Relaxed surfaces of CaIn2O4 (Fd-3m)

Miller indices refer to the conventional cell with roughly a = 9.3 Å. A slab's termination, or an adsorbate's site, needn't be the most stable one. Unless it was free, the lattice is the bulk crystal's, which may come from another functional.

A (100) slab (12 Ca, 24 In and 48 O atoms), relaxed in r2SCAN with the first 30 atoms held:
84
Lattice="6.5616 0 0 0 13.1232 0 0 0 28.9393" pbc="T T F"
Ca 3.281 1.64 12.15
Ca 3.281 8.202 12.15
O 0 3.464 13.18
O 0 6.378 13.18
O 0 10.026 13.18
O 0 12.94 13.18
In 1.64 4.921 13.31
In 4.921 4.921 13.31
In 1.64 11.483 13.31
In 4.921 11.483 13.31
O 3.281 3.464 13.44
O 3.281 6.378 13.44
O 3.281 10.026 13.44
O 3.281 12.94 13.44
Ca 0 1.64 14.47
Ca 0 8.202 14.47
O 1.824 4.921 15.5
O 4.738 4.921 15.5
O 1.824 11.483 15.5
O 4.738 11.483 15.5
In 3.281 0 15.63
In 3.281 3.281 15.63
In 3.281 6.562 15.63
In 3.281 9.842 15.63
O 1.824 1.64 15.759
O 4.738 1.64 15.759
O 1.824 8.202 15.759
O 4.738 8.202 15.759
Ca 0 4.921 16.79
Ca 0 11.483 16.79
Ca 1.137 11.483 8.23
O 2.984 0.083 8.508
O 2.984 9.759 8.508
O 3.278 2.917 8.598
O 3.279 6.925 8.598
O 6.423 0.091 8.752
In 4.815 1.553 8.774
In 1.612 1.681 8.778
O 6.488 2.916 8.79
O 6.489 6.926 8.79
In 1.612 8.162 8.778
In 4.815 8.289 8.773
O 6.423 9.751 8.751
Ca 3.28 4.921 9.603
Ca 3.58 11.483 9.801
O 1.419 1.637 10.934
O 5.094 1.565 10.915
In 6.527 3.312 10.945
In 6.527 6.531 10.945
O 1.419 8.206 10.934
O 5.094 8.277 10.915
O 1.514 11.483 10.924
In 0.031 0.013 11.021
In 0.032 9.829 11.021
O 1.46 4.921 11.073
O 5.052 4.921 11.094
O 5.204 11.483 11.187
O 3.281 0.126 17.825
O 3.281 9.716 17.825
In 1.644 1.594 17.92
In 4.918 1.594 17.921
O 3.281 3.022 17.914
O 3.281 6.82 17.914
In 1.643 8.248 17.92
In 4.918 8.248 17.921
O 0 0.193 18.05
O 0 3.058 17.986
O 0 6.784 17.987
O 0 9.65 18.05
Ca 3.281 11.483 19.307
In 0 3.364 20.098
In 0 6.48 20.099
O 1.436 1.743 20.169
O 5.125 1.743 20.169
Ca 3.281 3.24 20.181
Ca 3.281 6.602 20.18
O 1.436 8.1 20.169
O 5.125 8.1 20.169
In 0 9.873 20.203
In 0 13.093 20.202
O 1.495 4.922 20.409
O 5.066 4.921 20.409
O 1.358 11.483 20.387
O 5.204 11.483 20.387

A (100) slab (12 Ca, 24 In and 48 O atoms), relaxed in r2SCAN:
84
Lattice="9.2795 0 0 0 9.2795 0 0 0 28.9393" pbc="T T F"
Ca 1.943 8.899 8.276
O 2.05 2.193 8.532
O 4.52 9.002 8.518
O 0.221 4.354 8.558
O 6.683 7.171 8.552
O 9.083 0.073 8.717
O 2.4 6.76 8.718
O 7.057 2.035 8.804
In 9.2 2.291 8.763
In 2.274 4.463 8.77
O 4.363 4.733 8.799
In 4.619 6.875 8.753
In 6.788 9.225 8.764
Ca 8.107 5.778 9.58
Ca 3.703 1.368 9.772
O 2.175 9.136 10.824
O 7.034 0.108 10.918
O 9.112 2.118 10.919
O 2.443 4.716 10.923
O 4.453 6.793 10.91
In 2.275 6.901 10.946
In 9.219 9.219 10.946
In 6.96 2.329 10.99
In 4.664 4.643 10.986
O 6.868 4.535 11.074
O 0.092 7.039 11.06
O 4.818 2.503 11.204
Ca 1.128 3.434 12.157
Ca 5.779 8.059 12.164
O 2.197 7.133 13.113
O 0.168 9.146 13.114
In 2.329 0.026 13.213
O 6.849 2.466 13.2
O 4.796 4.536 13.2
In 4.654 2.354 13.349
In 6.991 4.65 13.27
In 0.007 6.945 13.263
O 4.495 0.149 13.369
O 2.459 2.184 13.435
O 9.184 4.764 13.437
O 7.122 6.824 13.423
Ca 8.156 1.153 14.442
Ca 3.436 5.793 14.442
O 2.459 0.123 15.449
O 9.184 6.822 15.447
O 4.495 2.157 15.514
O 7.122 4.762 15.461
In 4.654 9.232 15.535
In 0.007 4.64 15.621
In 6.991 6.935 15.614
In 2.329 2.28 15.671
O 4.796 7.05 15.684
O 6.849 9.12 15.684
O 0.168 2.44 15.77
O 2.197 4.453 15.77
Ca 5.779 3.527 16.72
Ca 1.128 8.152 16.727
O 4.818 9.082 17.68
O 0.092 4.547 17.824
O 6.868 7.051 17.81
In 9.219 2.367 17.938
In 2.275 4.684 17.937
In 4.664 6.943 17.898
In 6.96 9.256 17.894
O 9.112 0.189 17.964
O 7.034 2.198 17.966
O 4.453 4.793 17.973
O 2.443 6.87 17.961
O 2.175 2.45 18.06
Ca 3.703 0.938 19.111
Ca 8.107 5.807 19.304
In 9.2 0.015 20.121
O 7.057 0.271 20.08
In 6.788 2.361 20.12
In 4.619 4.711 20.131
O 4.363 6.852 20.084
In 2.274 7.123 20.114
O 9.083 2.233 20.167
O 2.4 4.826 20.166
O 6.683 4.415 20.331
O 0.221 7.232 20.326
O 2.05 0.113 20.352
O 4.52 2.584 20.366
Ca 1.943 2.687 20.608

A (100) slab (6 Ca, 12 In and 24 O atoms), relaxed in r2SCAN with the first 14 atoms held:
42
Lattice="6.5616 0 0 0 6.5616 0 0 0 27.9092" pbc="T T F"
Ca 4.921 3.281 12.15
O 0.184 0 13.18
O 3.097 0 13.18
In 1.64 1.64 13.31
In 1.64 4.921 13.31
O 0.184 3.281 13.44
O 3.097 3.281 13.44
Ca 4.921 0 14.47
O 1.64 1.824 15.5
O 1.64 4.738 15.5
In 0 3.281 15.63
In 3.281 3.281 15.63
O 4.921 1.824 15.759
O 4.921 4.738 15.759
Ca 1.64 0 7.7
O 3.494 3.281 8.481
O 6.348 3.281 8.481
O 3.521 0 8.68
O 6.321 0 8.68
In 4.921 1.719 8.734
In 4.921 4.843 8.734
Ca 1.64 3.281 9.773
O 4.921 1.435 10.851
O 4.921 5.126 10.851
In 0 0 11.035
In 3.281 0 11.035
O 1.64 1.435 11.024
O 1.64 5.127 11.024
Ca 1.64 0 16.844
O 3.436 3.281 17.803
O 6.407 3.281 17.803
O 3.499 0 17.982
O 6.344 0 17.982
In 4.921 1.662 17.991
In 4.921 4.9 17.991
Ca 1.64 3.281 19.289
O 4.921 1.359 20.146
O 4.921 5.202 20.146
In 0.034 0 20.169
In 3.247 0 20.169
O 1.64 1.343 20.317
O 1.64 5.218 20.317

A (311) slab (16 Ca, 32 In and 64 O atoms), relaxed in r2SCAN:
112
Lattice="11.365 0 0 3.7883 12.5645 0 0 0 26.2115" pbc="T T F"
In 6.96 6.464 7.907
O 7.825 4.67 8.088
O 8.683 7.468 8.078
O 7.826 1.262 8.163
O 10.594 10.288 8.167
O 2.98 7.71 8.263
O 0.989 1.384 8.432
O 1.938 4.503 8.406
Ca 10.117 1.833 8.499
Ca 12.165 8.574 8.504
O 3.913 10.88 8.52
In 3.51 5.792 8.918
In 2.65 2.556 8.977
In 9.535 5.691 8.991
In 4.529 8.949 8.957
In 11.532 11.937 8.955
In 5.588 12.086 9.013
Ca 6.688 2.907 9.066
O 5.465 6.91 9.146
Ca 8.757 9.538 9.105
O 3.573 0.665 9.344
O 4.496 3.856 9.457
O 6.459 9.985 9.478
O 11.261 6.737 9.647
O 10.368 3.866 9.657
O 9.604 0.348 10.021
O 12.582 10.097 10.009
In 12.261 4.854 10.282
In 14.324 11.111 10.56
O 2.809 5.852 10.93
O 8.679 5.964 10.944
O 1.975 3.096 10.966
O 4.05 9.187 11.013
O 10.645 12.185 10.96
O 4.872 11.986 11.052
O 7.62 2.814 11.153
O 9.597 9.119 11.208
Ca 4.7 0.297 11.265
Ca 6.563 6.596 11.33
In 3.802 4.033 11.638
In 9.388 3.991 11.68
In 10.403 7.169 11.706
In 5.844 10.191 11.682
In 8.511 0.838 11.783
In 11.412 10.277 11.797
Ca 0.812 1.445 11.926
O 11.185 5.186 12.144
Ca 2.81 7.735 12.151
O 4.712 2.217 12.43
O 13.154 11.454 12.433
O 10.123 2.147 12.491
O 5.564 5.019 12.481
O 12.063 8.293 12.512
O 7.573 11.225 12.5
O 6.737 8.405 12.558
In 6.568 3.149 13.054
In 8.586 9.415 13.157
O 7.58 1.34 13.712
O 8.416 4.159 13.654
O 3.09 4.272 13.699
O 9.59 7.546 13.73
O 5.031 10.418 13.72
O 2 1.111 13.778
O 10.441 10.348 13.781
Ca 12.344 4.829 14.06
O 3.968 7.379 14.067
Ca 14.342 11.12 14.286
In 3.741 2.288 14.414
In 6.642 11.726 14.429
In 9.309 2.373 14.529
In 4.75 5.396 14.506
In 5.765 8.573 14.532
In 11.351 8.531 14.573
Ca 8.59 5.968 14.882
Ca 10.453 12.267 14.947
O 5.556 3.445 15.004
O 7.533 9.751 15.059
O 10.281 0.579 15.16
O 11.103 3.377 15.198
O 13.179 9.469 15.246
O 4.508 0.38 15.251
O 6.474 6.6 15.268
O 12.344 6.712 15.282
In 0.83 1.454 15.651
In 2.892 7.71 15.93
O 2.571 2.468 16.202
O 5.549 12.217 16.191
O 3.893 5.827 16.565
O 4.786 8.698 16.555
O 8.694 2.58 16.734
O 10.657 8.708 16.754
O 11.581 11.899 16.867
Ca 6.396 3.027 17.107
O 9.689 5.654 17.066
Ca 8.466 9.657 17.145
In 9.565 0.478 17.199
In 5.618 6.873 17.22
In 12.503 10.008 17.235
In 3.621 0.627 17.256
In 10.624 3.616 17.255
In 11.643 6.773 17.294
O 11.24 1.684 17.692
Ca 2.989 3.99 17.708
Ca 5.037 10.731 17.712
O 13.216 8.062 17.806
O 14.164 11.181 17.78
O 12.173 4.854 17.948
O 4.559 2.277 18.044
O 7.327 11.302 18.048
O 6.471 5.096 18.133
O 7.329 7.894 18.124
In 8.193 6.1 18.304
